Relaxed structures: P63/mmc MoSe2(0001) on I-42d CuBS2(101)

8 cells of MoSe2(0001) on 3 of CuBS2(101), with [1-100] along [11-1]; the film is strained by +3.7% and −2.4% in the plane and +0.1% along its normal. The learned potential PET-MAD placed the film on the substrate, for up to three pairs of terminations. DFT then relaxed up to 6 Å on each side of the interface, with the rest of the substrate held and the rest of the film rigid, and the same atoms of each slab alone.

The interface (30 B, 30 Cu, 32 Mo, 60 S and 64 Se atoms), relaxed in r2SCAN+rVV10:
216
Lattice="-2.4872 5.1469 0 -12.4358 -5.1469 0 0 0 60.48" pbc="T T F"
S -11.225 -2 7.153
S -6.25 -2 7.153
S -3.763 3.147 7.153
S -11.457 1.064 7.782
S -6.483 1.064 7.782
S -1.509 1.064 7.782
B -12.168 -0.644 7.97
B -7.193 -0.644 7.97
B -2.219 -0.644 7.97
B -9.972 -2.586 8.458
B -7.485 2.561 8.458
B -2.511 2.561 8.458
S -13.757 -0.995 8.8
S -8.783 -0.995 8.8
S -3.808 -0.995 8.8
Cu -12.499 -4.419 9.528
Cu -10.011 0.728 9.528
Cu -5.037 0.728 9.528
S -10.921 -2.906 10.116
S -8.433 2.241 10.116
S -3.459 2.241 10.116
Cu -12.429 -1.292 10.61
Cu -7.454 -1.292 10.61
Cu -4.967 3.855 10.61
S -11.195 0.425 11.423
S -6.221 0.425 11.423
S -1.247 0.425 11.423
B -9.952 -3.274 11.742
B -7.465 1.873 11.742
B -2.49 1.873 11.742
S -13.942 -1.679 12.277
S -8.968 -1.679 12.277
S -6.481 3.468 12.277
B -9.949 -0.092 12.822
B -4.974 -0.092 12.822
B -2.487 5.055 12.822
S -11.192 -3.779 13.136
S -8.705 1.368 13.136
S -3.731 1.368 13.136
Cu -12.436 -2.064 13.91
Cu -7.462 -2.064 13.91
Cu -4.974 3.083 13.91
S -10.929 -0.477 14.455
S -5.955 -0.477 14.455
S -3.468 4.67 14.455
Cu -9.949 -4.037 14.999
Cu -7.462 1.11 14.999
Cu -2.487 1.11 14.999
S -13.679 -2.323 15.774
S -8.705 -2.323 15.774
S -6.218 2.824 15.774
B -9.949 -0.863 16.088
B -4.974 -0.862 16.088
B -2.487 4.284 16.088
S -11.455 -4.422 16.632
S -8.968 0.725 16.632
S -3.994 0.725 16.632
B -12.436 -2.835 17.177
B -7.462 -2.835 17.177
B -4.974 2.312 17.177
S -11.192 -1.375 17.491
S -6.218 -1.375 17.491
S -3.731 3.772 17.491
Cu -12.436 0.339 18.265
Cu -7.462 0.339 18.265
Cu -2.487 0.339 18.265
S -8.442 -3.22 18.81
S -5.955 1.927 18.81
S -0.981 1.927 18.81
Cu -9.949 -1.633 19.354
Cu -4.974 -1.633 19.354
Cu -2.487 3.514 19.354
S -13.679 0.081 20.129
S -8.705 0.081 20.129
S -3.731 0.081 20.129
B -12.436 -3.606 20.443
B -9.949 1.541 20.443
B -4.974 1.541 20.443
S -11.455 -2.018 20.987
S -6.481 -2.018 20.987
S -3.994 3.128 20.987
B -12.436 -0.431 21.532
B -7.462 -0.431 21.532
B -2.487 -0.431 21.532
S -11.192 1.029 21.846
S -6.218 1.029 21.846
S -1.244 1.029 21.846
Cu -9.949 -2.404 22.62
Cu -7.462 2.743 22.62
Cu -2.487 2.743 22.62
S -13.425 -0.819 23.165
S -8.45 -0.818 23.168
S -3.465 -0.829 23.186
Cu -12.476 -4.416 23.721
Cu -9.985 0.738 23.725
Cu -4.996 0.74 23.743
S -11.218 -2.683 24.411
S -8.732 2.473 24.431
S -3.715 2.466 24.473
B -12.438 -1.238 24.788
B -7.463 -1.229 24.798
B -4.957 3.898 24.824
S -11.483 0.35 25.352
S -1.511 0.342 25.367
S -6.519 0.358 25.364
B -10.035 -3.181 25.835
B -2.525 1.939 25.913
B -7.576 1.968 25.866
S -13.644 -1.753 26.228
S -8.733 -1.764 26.187
S -6.244 3.365 26.229
Cu -12.224 -5.01 26.684
Cu -9.805 0.112 26.743
Cu -4.777 0.142 26.672
S -10.78 -3.548 27.518
S -3.231 1.486 27.582
S -8.297 1.562 27.557
Cu -12.101 -1.822 27.926
Cu -5.177 2.377 27.899
Cu -7.823 -2.793 27.957
Se -8.76 -2.93 30.236
Se -11.667 -1.032 30.211
Se -11.996 -4.254 30.31
Se -5.711 -1.618 30.309
Se -2.619 -0.373 30.317
Se -8.514 0.268 30.312
Se -5.433 1.611 30.296
Se -2.312 2.873 30.323
Mo -12.798 -2.511 31.939
Mo -9.691 -1.234 31.898
Mo -12.481 0.705 31.878
Mo -3.465 1.358 31.949
Mo -9.349 1.996 31.94
Mo -6.581 0.069 31.956
Mo -6.274 3.299 31.978
Mo -3.166 4.561 31.984
Se -8.841 -2.943 33.541
Se -11.63 -0.991 33.544
Se -11.914 -4.215 33.584
Se -5.74 -1.645 33.615
Se -2.627 -0.348 33.624
Se -8.544 0.258 33.584
Se -5.418 1.573 33.602
Se -2.295 2.847 33.613
Se -12.858 -2.508 36.864
Se -9.749 -1.222 36.864
Se -6.64 0.065 36.864
Se -12.547 0.708 36.864
Se -3.531 1.352 36.864
Se -9.438 1.995 36.864
Se -6.329 3.282 36.864
Se -3.22 4.569 36.864
Mo -12.009 -4.221 38.517
Mo -8.9 -2.934 38.517
Mo -5.791 -1.648 38.517
Mo -11.698 -1.004 38.517
Mo -2.682 -0.361 38.517
Mo -8.589 0.282 38.517
Mo -5.48 1.569 38.517
Mo -2.371 2.856 38.517
Se -12.858 -2.508 40.171
Se -9.75 -1.221 40.171
Se -6.641 0.065 40.171
Se -12.547 0.709 40.171
Se -3.532 1.352 40.171
Se -9.439 1.995 40.171
Se -6.33 3.282 40.171
Se -3.221 4.569 40.171
Se -12.011 -4.228 43.423
Se -8.902 -2.941 43.423
Se -5.793 -1.654 43.423
Se -11.7 -1.011 43.423
Se -2.684 -0.367 43.423
Se -8.591 0.276 43.423
Se -5.482 1.563 43.423
Se -2.373 2.849 43.423
Mo -12.86 -2.515 45.077
Mo -9.751 -1.228 45.077
Mo -6.642 0.058 45.077
Mo -12.549 0.702 45.077
Mo -3.533 1.345 45.077
Mo -9.44 1.988 45.077
Mo -6.331 3.275 45.077
Mo -3.222 4.562 45.077
Se -12.01 -4.229 46.731
Se -8.901 -2.942 46.731
Se -5.793 -1.655 46.731
Se -11.7 -1.012 46.731
Se -2.683 -0.369 46.731
Se -8.591 0.275 46.731
Se -5.482 1.561 46.731
Se -2.373 2.848 46.731
Se -12.884 -2.501 50.025
Se -9.775 -1.214 50.025
Se -6.666 0.072 50.025
Se -12.573 0.716 50.025
Se -3.557 1.359 50.025
Se -9.464 2.002 50.025
Se -6.355 3.289 50.025
Se -3.246 4.576 50.025
Mo -12.033 -4.213 51.668
Mo -8.924 -2.926 51.668
Mo -5.815 -1.64 51.668
Mo -11.722 -0.996 51.668
Mo -2.706 -0.353 51.668
Mo -8.613 0.291 51.668
Mo -5.504 1.577 51.668
Mo -2.395 2.864 51.668
Se -12.882 -2.5 53.316
Se -9.773 -1.213 53.316
Se -6.664 0.074 53.316
Se -12.571 0.717 53.316
Se -3.555 1.361 53.316
Se -9.462 2.004 53.316
Se -6.353 3.291 53.316
Se -3.244 4.577 53.316

The strained slab of P63/mmc MoSe2(0001) alone (32 Mo and 64 Se atoms), relaxed in r2SCAN+rVV10:
96
Lattice="-2.4872 5.1469 0 -12.4358 -5.1469 0 0 0 38.4" pbc="T T F"
Se -11.91 -4.28 7.7
Se -8.801 -2.994 7.7
Se -5.692 -1.707 7.7
Se -11.599 -1.064 7.7
Se -2.583 -0.42 7.7
Se -8.49 0.223 7.7
Se -5.381 1.51 7.7
Se -2.272 2.797 7.7
Mo -12.758 -2.568 9.348
Mo -9.649 -1.281 9.348
Mo -6.54 0.006 9.348
Mo -12.447 0.649 9.348
Mo -3.431 1.293 9.348
Mo -9.338 1.936 9.348
Mo -6.229 3.223 9.348
Mo -3.12 4.509 9.348
Se -11.91 -4.28 10.997
Se -8.801 -2.994 10.997
Se -5.692 -1.707 10.997
Se -11.599 -1.064 10.997
Se -2.583 -0.42 10.997
Se -8.49 0.223 10.997
Se -5.381 1.51 10.997
Se -2.272 2.797 10.997
Se -12.793 -2.556 14.273
Se -9.684 -1.269 14.273
Se -6.575 0.018 14.273
Se -12.482 0.661 14.273
Se -3.466 1.304 14.273
Se -9.373 1.948 14.273
Se -6.264 3.234 14.273
Se -3.155 4.521 14.273
Mo -11.944 -4.269 15.927
Mo -8.835 -2.982 15.927
Mo -5.726 -1.695 15.927
Mo -11.633 -1.052 15.927
Mo -2.617 -0.408 15.927
Mo -8.524 0.235 15.927
Mo -5.415 1.522 15.927
Mo -2.306 2.808 15.927
Se -12.793 -2.556 17.58
Se -9.684 -1.269 17.58
Se -6.575 0.018 17.58
Se -12.482 0.661 17.58
Se -3.466 1.305 17.58
Se -9.374 1.948 17.58
Se -6.265 3.235 17.58
Se -3.156 4.521 17.58
Se -11.945 -4.275 20.833
Se -8.836 -2.988 20.833
Se -5.728 -1.702 20.833
Se -11.634 -1.058 20.833
Se -2.619 -0.415 20.833
Se -8.526 0.228 20.833
Se -5.417 1.515 20.833
Se -2.308 2.802 20.833
Mo -12.795 -2.563 22.486
Mo -9.686 -1.276 22.486
Mo -6.577 0.011 22.486
Mo -12.484 0.654 22.486
Mo -3.468 1.298 22.486
Mo -9.375 1.941 22.486
Mo -6.266 3.228 22.486
Mo -3.157 4.514 22.486
Se -11.945 -4.277 24.14
Se -8.836 -2.99 24.14
Se -5.727 -1.703 24.14
Se -11.634 -1.06 24.14
Se -2.618 -0.416 24.14
Se -8.525 0.227 24.14
Se -5.417 1.514 24.14
Se -2.307 2.8 24.14
Se -12.819 -2.549 27.434
Se -9.71 -1.262 27.434
Se -6.601 0.025 27.434
Se -12.508 0.668 27.434
Se -3.492 1.312 27.434
Se -9.399 1.955 27.434
Se -6.29 3.242 27.434
Se -3.181 4.529 27.434
Mo -11.968 -4.261 29.077
Mo -8.859 -2.974 29.077
Mo -5.75 -1.687 29.077
Mo -11.657 -1.044 29.077
Mo -2.641 -0.4 29.077
Mo -8.548 0.243 29.077
Mo -5.439 1.53 29.077
Mo -2.33 2.816 29.077
Se -12.817 -2.547 30.725
Se -9.708 -1.26 30.725
Se -6.599 0.027 30.725
Se -12.506 0.67 30.725
Se -3.49 1.313 30.725
Se -9.397 1.957 30.725
Se -6.288 3.243 30.725
Se -3.179 4.53 30.725

The interface (30 B, 30 Cu, 32 Mo, 60 S and 64 Se atoms), relaxed in r2SCAN+rVV10:
216
Lattice="-2.4872 5.1469 0 -12.4358 -5.1469 0 0 0 60.48" pbc="T T F"
S -13.084 -0.059 6.944
S -8.109 -0.059 6.944
S -3.135 -0.059 6.944
Cu -9.862 -1.193 7.095
Cu -4.887 -1.193 7.095
Cu -2.4 3.954 7.095
Cu -12.195 -3.938 7.916
Cu -9.708 1.209 7.916
Cu -4.734 1.209 7.916
S -11.245 -2.009 8.465
S -6.271 -2.009 8.465
S -3.783 3.138 8.465
B -12.481 -0.499 8.711
B -7.507 -0.499 8.711
B -2.533 -0.499 8.711
S -11.454 1.075 9.282
S -6.479 1.075 9.282
S -1.505 1.075 9.282
B -9.939 -2.486 9.843
B -7.451 2.661 9.843
B -2.477 2.661 9.843
S -13.689 -1.021 10.153
S -8.715 -1.021 10.153
S -3.74 -1.021 10.153
Cu -12.448 -4.452 10.925
Cu -9.961 0.695 10.925
Cu -4.987 0.695 10.925
S -10.921 -2.882 11.469
S -8.434 2.265 11.469
S -3.46 2.265 11.469
Cu -12.436 -1.294 12.012
Cu -7.462 -1.294 12.012
Cu -4.974 3.853 12.012
S -11.192 0.421 12.787
S -6.218 0.42 12.787
S -1.244 0.42 12.787
B -9.949 -3.266 13.101
B -7.462 1.881 13.101
B -2.487 1.881 13.101
S -13.942 -1.679 13.645
S -8.968 -1.679 13.645
S -6.481 3.468 13.645
B -9.949 -0.092 14.19
B -4.974 -0.092 14.19
B -2.487 5.055 14.19
S -11.192 -3.779 14.504
S -8.705 1.368 14.504
S -3.731 1.368 14.504
Cu -12.436 -2.064 15.278
Cu -7.462 -2.064 15.278
Cu -4.974 3.083 15.278
S -10.929 -0.477 15.823
S -5.955 -0.477 15.823
S -3.468 4.67 15.823
Cu -9.949 -4.037 16.367
Cu -7.462 1.11 16.367
Cu -2.487 1.11 16.367
S -13.679 -2.323 17.142
S -8.705 -2.323 17.142
S -6.218 2.824 17.142
B -9.949 -0.863 17.456
B -4.974 -0.862 17.456
B -2.487 4.284 17.456
S -11.455 -4.422 18
S -8.968 0.725 18
S -3.994 0.725 18
B -12.436 -2.835 18.545
B -7.462 -2.835 18.545
B -4.974 2.312 18.545
S -11.192 -1.375 18.859
S -6.218 -1.375 18.859
S -3.731 3.772 18.859
Cu -12.436 0.339 19.634
Cu -7.462 0.339 19.634
Cu -2.487 0.339 19.634
S -8.442 -3.22 20.178
S -5.955 1.927 20.178
S -0.981 1.927 20.178
Cu -9.949 -1.633 20.722
Cu -4.974 -1.633 20.722
Cu -2.487 3.514 20.722
S -13.679 0.081 21.497
S -8.705 0.081 21.497
S -3.731 0.081 21.497
B -12.436 -3.606 21.811
B -9.949 1.541 21.811
B -4.974 1.541 21.811
S -11.455 -2.018 22.355
S -6.481 -2.018 22.355
S -3.994 3.128 22.355
B -12.448 -0.426 22.895
B -7.472 -0.425 22.894
B -2.499 -0.426 22.897
S -11.199 1.023 23.217
S -6.223 1.023 23.219
S -1.25 1.023 23.22
Cu -9.963 -2.416 24.035
Cu -7.476 2.732 24.038
Cu -2.504 2.732 24.042
S -13.42 -0.796 24.513
S -8.449 -0.795 24.508
S -3.471 -0.797 24.517
Cu -12.513 -4.43 25.124
Cu -10.023 0.72 25.116
Cu -5.044 0.721 25.122
S -11.284 -2.709 25.816
S -8.802 2.441 25.818
S -3.819 2.441 25.831
B -12.458 -1.119 26.162
B -7.493 -1.116 26.161
B -5.004 4.027 26.175
B -9.693 -3.063 26.634
B -7.213 2.085 26.636
B -2.228 2.088 26.651
S -11.466 0.379 26.846
S -6.5 0.378 26.844
S -1.52 0.378 26.856
S -8.754 -1.707 27.444
S -13.709 -1.707 27.456
S -6.272 3.434 27.455
Se -11.943 -4.566 30.489
Se -8.837 -3.29 30.506
Se -5.73 -1.992 30.493
Se -11.626 -1.351 30.491
Se -2.609 -0.695 30.514
Se -8.521 -0.05 30.5
Se -5.408 1.227 30.496
Se -2.321 2.501 30.514
Mo -12.79 -2.855 32.141
Mo -9.68 -1.566 32.142
Mo -6.572 -0.276 32.143
Mo -12.482 0.359 32.146
Mo -9.374 1.653 32.149
Mo -6.263 2.938 32.144
Mo -3.471 1.006 32.163
Mo -3.151 4.227 32.151
Se -11.941 -4.563 33.795
Se -8.838 -3.28 33.795
Se -5.726 -1.989 33.792
Se -11.63 -1.352 33.791
Se -2.615 -0.71 33.802
Se -8.523 -0.062 33.793
Se -5.423 1.226 33.8
Se -2.301 2.513 33.8
Se -12.787 -2.853 36.982
Se -9.678 -1.566 36.982
Se -6.569 -0.28 36.982
Se -12.476 0.364 36.982
Se -3.46 1.007 36.982
Se -9.367 1.65 36.982
Se -6.258 2.937 36.982
Se -3.149 4.224 36.982
Mo -11.938 -4.566 38.635
Mo -8.829 -3.279 38.635
Mo -5.72 -1.992 38.635
Mo -11.627 -1.349 38.635
Mo -2.611 -0.706 38.635
Mo -8.518 -0.062 38.635
Mo -5.409 1.224 38.635
Mo -2.3 2.511 38.635
Se -12.787 -2.853 40.289
Se -9.678 -1.566 40.289
Se -6.569 -0.279 40.289
Se -12.476 0.364 40.289
Se -3.46 1.007 40.289
Se -9.367 1.651 40.289
Se -6.258 2.937 40.289
Se -3.15 4.224 40.289
Se -11.939 -4.572 43.541
Se -8.83 -3.286 43.541
Se -5.721 -1.999 43.541
Se -11.629 -1.356 43.541
Se -2.613 -0.712 43.541
Se -8.52 -0.069 43.541
Se -5.41 1.218 43.541
Se -2.302 2.505 43.541
Mo -12.789 -2.86 45.195
Mo -9.68 -1.573 45.195
Mo -6.571 -0.287 45.195
Mo -12.478 0.357 45.195
Mo -3.462 1 45.195
Mo -9.369 1.644 45.195
Mo -6.26 2.93 45.195
Mo -3.151 4.217 45.195
Se -11.939 -4.574 46.849
Se -8.83 -3.287 46.849
Se -5.721 -2 46.849
Se -11.628 -1.357 46.849
Se -2.612 -0.714 46.849
Se -8.519 -0.07 46.849
Se -5.41 1.216 46.849
Se -2.301 2.503 46.849
Se -12.813 -2.846 50.143
Se -9.704 -1.559 50.143
Se -6.595 -0.272 50.143
Se -12.502 0.371 50.143
Se -3.486 1.014 50.143
Se -9.393 1.658 50.143
Se -6.284 2.945 50.143
Se -3.175 4.231 50.143
Mo -11.962 -4.558 51.786
Mo -8.853 -3.271 51.786
Mo -5.744 -1.984 51.786
Mo -11.651 -1.341 51.786
Mo -2.635 -0.698 51.786
Mo -8.542 -0.054 51.786
Mo -5.433 1.232 51.786
Mo -2.324 2.519 51.786
Se -12.811 -2.844 53.434
Se -9.702 -1.558 53.434
Se -6.593 -0.271 53.434
Se -12.5 0.373 53.434
Se -3.484 1.016 53.434
Se -9.391 1.659 53.434
Se -6.282 2.946 53.434
Se -3.173 4.233 53.434
